Relaxed crystal structures

Cs2Zn3SnP4 (C222), relaxed in r2SCAN+rVV10:
{"group": "C222", "cell": {"a": 14.874, "b": 5.794, "c": 5.796}, "sites": [["Sn", "2a", 0, 0, 0], ["Zn", "2b", 0, 0.5, 0], ["Zn", "2c", 0.5, 0, 0.5], ["Zn", "2d", 0, 0, 0.5], ["Cs", "4k", 0.25, 0.25, 0.7504], ["P", "8l", 0.0976, 0.2538, 0.2538]]}
